Relaxed surfaces of CsCuAl2Se4 (Ima2)

Miller indices refer to the conventional cell with roughly a = 15.3 Å, b = 6.0 Å, c = 10.8 Å. A slab's termination, or an adsorbate's site, needn't be the most stable one. Unless it was free, the lattice is the bulk crystal's, which may come from another functional.

A (100) slab (16 Al, 8 Cs, 8 Cu and 32 Se atoms), relaxed in r2SCAN:
64
Lattice="10.8248 0 0 0 12.0199 0 0 0 31.9731" pbc="T T F"
Cs 9.473 4.44 8.625
Cs 4.061 10.585 8.625
Se 3.814 1.532 10.691
Se 9.227 1.473 10.691
Se 6.676 4.44 10.728
Se 1.422 4.594 10.657
Se 9.246 7.392 10.688
Se 3.834 7.632 10.688
Se 6.834 10.431 10.657
Se 1.264 10.585 10.728
Cu 10.65 0.041 12.118
Al 2.494 3.009 12.077
Cu 5.238 2.964 12.118
Al 8.052 3.009 12.11
Al 2.732 6.02 12.072
Al 7.859 5.999 12.106
Cu 10.716 5.954 12.067
Al 2.447 9.026 12.106
Al 8.144 9.005 12.072
Cu 5.304 9.071 12.067
Al 2.64 12.016 12.11
Al 7.906 12.016 12.077
Se 1.324 1.472 13.485
Se 6.736 1.533 13.485
Se 3.834 4.441 13.499
Se 9.23 4.569 13.497
Se 1.349 7.411 13.478
Se 6.762 7.614 13.478
Se 3.817 10.456 13.497
Se 9.247 10.584 13.499
Cs 4.048 1.461 15.987
Cs 9.46 1.544 15.987
Cs 4.071 7.482 15.987
Cs 9.483 7.543 15.987
Se 1.324 1.472 18.488
Se 6.736 1.533 18.488
Se 3.834 4.441 18.474
Se 9.23 4.569 18.476
Se 1.349 7.411 18.495
Se 6.762 7.614 18.495
Se 3.817 10.456 18.476
Se 9.247 10.584 18.474
Cu 10.65 0.041 19.855
Al 2.494 3.009 19.896
Cu 5.238 2.964 19.855
Al 8.052 3.009 19.863
Al 2.732 6.02 19.901
Al 7.859 5.999 19.867
Cu 10.716 5.954 19.906
Al 2.447 9.026 19.867
Al 8.144 9.005 19.901
Cu 5.304 9.071 19.906
Al 2.64 12.016 19.863
Al 7.906 12.016 19.896
Se 6.676 4.44 21.245
Se 1.264 10.585 21.245
Se 3.814 1.532 21.282
Se 9.227 1.473 21.282
Se 1.422 4.594 21.316
Se 9.246 7.392 21.285
Se 3.834 7.632 21.285
Se 6.834 10.431 21.316
Cs 9.473 4.44 23.348
Cs 4.061 10.585 23.348

A (100) slab (8 Al, 4 Cs, 4 Cu and 16 Se atoms), relaxed in r2SCAN with the first 12 atoms held:
32
Lattice="6.0099 0 0 0 10.8248 0 0 0 29.4811" pbc="T T F"
Cs 1.459 4.06 13.495
Cs 1.546 9.472 13.495
Se 1.432 1.338 16
Se 4.439 3.825 15.987
Se 1.573 6.751 16
Se 4.576 9.238 15.987
Al 3.005 2.474 17.393
Al 0 2.687 17.393
Cu 3.005 5.269 17.393
Al 0 7.886 17.393
Al 3.005 8.1 17.393
Cu 0 10.681 17.393
Se 4.602 1.305 8.492
Se 1.603 3.838 8.522
Se 4.413 6.717 8.492
Se 1.402 9.251 8.522
Al 3.025 2.439 9.841
Al 6.006 2.691 9.828
Al 5.99 7.851 9.841
Al 3.009 8.103 9.828
Cu 3.044 5.264 9.89
Cu 5.971 10.676 9.89
Se 1.434 1.327 11.261
Se 4.446 3.798 11.309
Se 1.571 6.74 11.261
Se 4.569 9.211 11.309
Se 4.574 1.341 18.81
Se 1.568 3.824 18.838
Se 4.441 6.754 18.81
Se 1.437 9.237 18.838
Cs 4.564 4.078 21.047
Cs 4.451 9.49 21.047

A (101) slab (8 Al, 4 Cs, 4 Cu and 16 Se atoms), relaxed in r2SCAN with the first 16 atoms held:
32
Lattice="6.0099 0 0 3.005 9.4911 0 0 0 33.7413" pbc="T T F"
Cu 3.005 3.236 12.636
Se 4.439 1.258 13.02
Se 1.571 3.568 14.624
Al 6.01 1.764 14.756
Al 3.005 1.642 14.932
Se 4.437 9.341 15.07
Cs 4.551 5.749 15.852
Se 4.578 2.139 16.659
Cu 6.01 0.15 17.082
Se 7.581 7.662 17.466
Se 1.434 0.482 19.07
Al 6.01 8.169 19.203
Al 3.005 8.047 19.378
Se 4.578 6.255 19.516
Cs 4.464 2.663 20.298
Se 7.442 8.544 21.105
Se 4.54 4.335 8.473
Cu 6.042 6.021 8.573
Se 7.529 6.737 10.118
Al 3.024 4.859 10.255
Al 6.01 4.627 10.532
Se 1.634 2.942 10.561
Cs 4.499 8.917 11.512
Se 4.43 5.24 12.17
Cu 6.046 6.495 21.554
Se 1.482 4.543 21.796
Se 4.545 6.778 23.465
Al 3.006 4.896 23.665
Al 6.03 4.836 23.752
Se 4.483 3.047 23.882
Cs 7.489 8.775 24.725
Se 7.563 5.223 25.49
